Relaxed surfaces of FeCo (Pm-3m)

Miller indices refer to the conventional cell with roughly a = 2.9 Å. A slab's termination, or an adsorbate's site, needn't be the most stable one. Unless it was free, the lattice is the bulk crystal's, which may come from another functional.

A (110) slab (7 Co and 7 Fe atoms, net moment 33.2 μB), relaxed in r2SCAN:
14
Lattice="2.838 0 0 0 4.0136 0 0 0 26.1808" pbc="T T F"
Fe 0 2.007 7.072
Co 1.419 0 7.172
Fe 0 0 9.068
Co 1.419 2.007 9.089
Co 1.419 0 11.095
Fe 0 2.007 11.083
Fe 0 0 13.09
Co 1.419 2.007 13.09
Co 1.419 0 15.086
Fe 0 2.007 15.098
Fe 0 0 17.113
Co 1.419 2.007 17.092
Co 1.419 0 19.009
Fe 0 2.007 19.108

A (211) slab (9 Co and 9 Fe atoms, net moment 43.3 μB), relaxed in r2SCAN:
18
Lattice="4.0136 0 0 0 4.9156 0 0 0 23.409" pbc="T T F"
Fe 0 1.566 7.163
Co 0 4.063 7.223
Fe 2.007 0.02 8.163
Co 2.007 2.46 8.223
Co 0 0.824 9.403
Fe 0 3.286 9.391
Fe 2.007 1.642 10.538
Co 2.007 4.102 10.548
Fe 0 0 11.704
Co 0 2.458 11.704
Co 2.007 0.813 12.861
Fe 2.007 3.274 12.87
Fe 0 1.63 14.018
Co 0 4.091 14.006
Co 2.007 2.456 15.186
Fe 2.007 4.896 15.246
Co 0 0.853 16.186
Fe 0 3.349 16.246

A (210) slab (18 Co and 18 Fe atoms, net moment 86.6 μB), relaxed in r2SCAN:
36
Lattice="2.838 0 0 0 12.6921 0 0 0 25.5629" pbc="T T F"
Fe 0 0.014 7.188
Co 1.419 1.844 7.809
Co 1.419 8.245 7.823
Fe 0 10.109 8.313
Fe 0 3.783 8.358
Co 1.419 5.699 9.003
Co 1.419 12.024 8.99
Fe 0 1.26 9.636
Fe 0 7.601 9.577
Co 1.419 9.526 10.248
Co 1.419 3.172 10.254
Fe 0 5.088 10.85
Fe 0 11.417 10.889
Co 1.419 0.627 11.531
Co 1.419 6.985 11.52
Fe 0 8.882 12.135
Fe 0 2.544 12.158
Co 1.419 4.442 12.781
Co 1.419 10.788 12.781
Fe 0 0.002 13.428
Fe 0 6.341 13.405
Co 1.419 1.899 14.043
Co 1.419 8.257 14.032
Fe 0 3.797 14.713
Fe 0 10.159 14.674
Co 1.419 5.713 15.308
Co 1.419 12.051 15.315
Fe 0 7.625 15.927
Fe 0 1.283 15.986
Co 1.419 3.186 16.56
Co 1.419 9.552 16.573
Fe 0 5.101 17.204
Fe 0 11.468 17.25
Co 1.419 0.639 17.74
Co 1.419 7.041 17.754
Fe 0 8.871 18.375

A (100) slab (5 Co and 5 Fe atoms, net moment 24.1 μB), relaxed in r2SCAN with the first 4 atoms held:
10
Lattice="2.838 0 0 0 2.838 0 0 0 26.9112" pbc="T T F"
Co 1.419 1.419 11.327
Fe 0 0 12.746
Co 1.419 1.419 14.165
Fe 0 0 15.584
Fe 0 0 7.13
Co 1.419 1.419 8.476
Fe 0 0 9.914
Co 1.419 1.419 16.952
Fe 0 0 18.445
Co 1.419 1.419 19.704
